Relaxed structures from a DFT study of (CH3)3CNH2 adsorbed on Ir(111)

They can include metastable forms and reference structures, such as a clean host or a free molecule. Learned potentials proposed many of the starting structures, and made any amorphous part.

A slab (C4H11Ir96N), relaxed in rev-vdW-DF2 with the first 64 atoms held:
112
Lattice="10.9144 0 0 -5.4572 9.4522 0 0 0 30" pbc="T T F"
Ir 1.364 0.788 6
Ir 4.093 0.788 6
Ir 6.822 0.788 6
Ir 9.55 0.788 6
Ir 0 3.151 6
Ir 2.729 3.151 6
Ir 5.457 3.151 6
Ir 8.186 3.151 6
Ir -1.364 5.514 6
Ir 1.364 5.514 6
Ir 4.093 5.514 6
Ir 6.822 5.514 6
Ir -2.729 7.877 6
Ir 0 7.877 6
Ir 2.729 7.877 6
Ir 5.457 7.877 6
Ir 0 0 8.228
Ir 2.729 0 8.228
Ir 5.457 0 8.228
Ir 8.186 0 8.228
Ir -1.364 2.363 8.228
Ir 1.364 2.363 8.228
Ir 4.093 2.363 8.228
Ir 6.822 2.363 8.228
Ir -2.729 4.726 8.228
Ir 0 4.726 8.228
Ir 2.729 4.726 8.228
Ir 5.457 4.726 8.228
Ir -4.093 7.089 8.228
Ir -1.364 7.089 8.228
Ir 1.364 7.089 8.228
Ir 4.093 7.089 8.228
Ir 0 1.575 10.456
Ir 2.729 1.575 10.456
Ir 5.457 1.575 10.456
Ir 8.186 1.575 10.456
Ir -1.364 3.938 10.456
Ir 1.364 3.938 10.456
Ir 4.093 3.938 10.456
Ir 6.822 3.938 10.456
Ir -2.729 6.301 10.456
Ir 0 6.301 10.456
Ir 2.729 6.301 10.456
Ir 5.457 6.301 10.456
Ir -4.093 8.665 10.456
Ir -1.364 8.665 10.456
Ir 1.364 8.665 10.456
Ir 4.093 8.665 10.456
Ir 1.364 0.788 12.684
Ir 4.093 0.788 12.684
Ir 6.822 0.788 12.684
Ir 9.55 0.788 12.684
Ir 0 3.151 12.684
Ir 2.729 3.151 12.684
Ir 5.457 3.151 12.684
Ir 8.186 3.151 12.684
Ir -1.364 5.514 12.684
Ir 1.364 5.514 12.684
Ir 4.093 5.514 12.684
Ir 6.822 5.514 12.684
Ir -2.729 7.877 12.684
Ir 0 7.877 12.684
Ir 2.729 7.877 12.684
Ir 5.457 7.877 12.684
Ir 5.463 -0.001 14.901
Ir -1.36 2.355 14.898
Ir 1.37 2.358 14.894
Ir 4.097 2.361 14.899
Ir 6.824 2.36 14.896
Ir -2.724 4.724 14.901
Ir 0.004 4.724 14.901
Ir 2.735 4.729 14.902
Ir 5.46 4.729 14.903
Ir -4.092 7.091 14.899
Ir -1.36 7.087 14.899
Ir 1.372 7.091 14.898
Ir 4.098 7.103 14.925
Ir 2.743 9.445 14.927
Ir 5.451 9.444 14.927
Ir -2.726 9.45 14.899
Ir 0.019 1.591 17.075
Ir 2.741 1.57 17.082
Ir 5.467 1.57 17.084
Ir 8.189 1.592 17.078
Ir -1.351 3.932 17.084
Ir 1.376 3.929 17.085
Ir 4.105 3.927 17.083
Ir 6.836 3.93 17.083
Ir -2.713 6.294 17.083
Ir 0.008 6.293 17.081
Ir 2.727 6.28 17.076
Ir 5.483 6.276 17.078
Ir -4.055 8.658 17.081
Ir -1.352 8.658 17.084
Ir 1.351 8.656 17.082
Ir 4.107 8.646 17.204
N 4.112 8.93 19.362
H 8.75 0.09 19.483
H 10.39 0.089 19.481
H 2.853 6.433 19.51
H 5.367 6.431 19.51
C 2.85 7.071 20.416
C 5.37 7.067 20.416
H 1.938 7.688 20.385
H 6.284 7.681 20.389
C 4.111 7.922 20.492
H 2.795 6.404 21.289
H 5.421 6.398 21.288
C 4.112 8.749 21.788
H 3.218 9.389 21.85
H 5.006 9.39 21.849
H 4.113 8.082 22.661

A slab (C4H11Ir96N), relaxed in rev-vdW-DF2 with the first 64 atoms held:
112
Lattice="10.9144 0 0 -5.4572 9.4522 0 0 0 30" pbc="T T F"
Ir 1.364 0.788 6
Ir 4.093 0.788 6
Ir 6.822 0.788 6
Ir 9.55 0.788 6
Ir 0 3.151 6
Ir 2.729 3.151 6
Ir 5.457 3.151 6
Ir 8.186 3.151 6
Ir -1.364 5.514 6
Ir 1.364 5.514 6
Ir 4.093 5.514 6
Ir 6.822 5.514 6
Ir -2.729 7.877 6
Ir 0 7.877 6
Ir 2.729 7.877 6
Ir 5.457 7.877 6
Ir 0 0 8.228
Ir 2.729 0 8.228
Ir 5.457 0 8.228
Ir 8.186 0 8.228
Ir -1.364 2.363 8.228
Ir 1.364 2.363 8.228
Ir 4.093 2.363 8.228
Ir 6.822 2.363 8.228
Ir -2.729 4.726 8.228
Ir 0 4.726 8.228
Ir 2.729 4.726 8.228
Ir 5.457 4.726 8.228
Ir -4.093 7.089 8.228
Ir -1.364 7.089 8.228
Ir 1.364 7.089 8.228
Ir 4.093 7.089 8.228
Ir 0 1.575 10.456
Ir 2.729 1.575 10.456
Ir 5.457 1.575 10.456
Ir 8.186 1.575 10.456
Ir -1.364 3.938 10.456
Ir 1.364 3.938 10.456
Ir 4.093 3.938 10.456
Ir 6.822 3.938 10.456
Ir -2.729 6.301 10.456
Ir 0 6.301 10.456
Ir 2.729 6.301 10.456
Ir 5.457 6.301 10.456
Ir -4.093 8.665 10.456
Ir -1.364 8.665 10.456
Ir 1.364 8.665 10.456
Ir 4.093 8.665 10.456
Ir 1.364 0.788 12.684
Ir 4.093 0.788 12.684
Ir 6.822 0.788 12.684
Ir 9.55 0.788 12.684
Ir 0 3.151 12.684
Ir 2.729 3.151 12.684
Ir 5.457 3.151 12.684
Ir 8.186 3.151 12.684
Ir -1.364 5.514 12.684
Ir 1.364 5.514 12.684
Ir 4.093 5.514 12.684
Ir 6.822 5.514 12.684
Ir -2.729 7.877 12.684
Ir 0 7.877 12.684
Ir 2.729 7.877 12.684
Ir 5.457 7.877 12.684
Ir 5.461 0 14.896
Ir 1.366 2.357 14.898
Ir 4.096 2.361 14.897
Ir 6.823 2.36 14.896
Ir 9.553 2.356 14.898
Ir -2.724 4.724 14.9
Ir 0.004 4.724 14.901
Ir 2.735 4.727 14.897
Ir 5.46 4.727 14.902
Ir -4.093 7.089 14.9
Ir -1.36 7.086 14.9
Ir 1.372 7.09 14.898
Ir 4.096 7.102 14.928
Ir -2.729 9.449 14.902
Ir 2.74 9.446 14.924
Ir 5.447 9.443 14.928
Ir 0.014 1.59 17.078
Ir 2.742 1.572 17.081
Ir 5.468 1.569 17.082
Ir 8.19 1.592 17.078
Ir -1.352 3.933 17.084
Ir 1.378 3.931 17.086
Ir 4.103 3.929 17.081
Ir 6.835 3.928 17.082
Ir -2.712 6.292 17.084
Ir 0.011 6.293 17.084
Ir 2.723 6.281 17.077
Ir 5.481 6.273 17.079
Ir -4.056 8.658 17.079
Ir -1.349 8.658 17.082
Ir 1.352 8.653 17.078
Ir 4.119 8.649 17.208
N 3.868 8.786 19.367
H 9.19 0.348 19.489
H 5.411 6.461 19.513
H 2.935 8.367 19.486
H -4.252 8.646 19.512
H 0.568 0.612 20.384
H 3.879 6.287 20.41
C 4.866 6.776 20.424
C -4.804 8.967 20.417
C 4.747 8.293 20.496
H 5.432 6.403 21.291
H -4.196 8.686 21.289
C 4.031 8.705 21.793
H 9.378 0.347 21.853
H 3.031 8.248 21.856
H 4.612 8.374 22.665
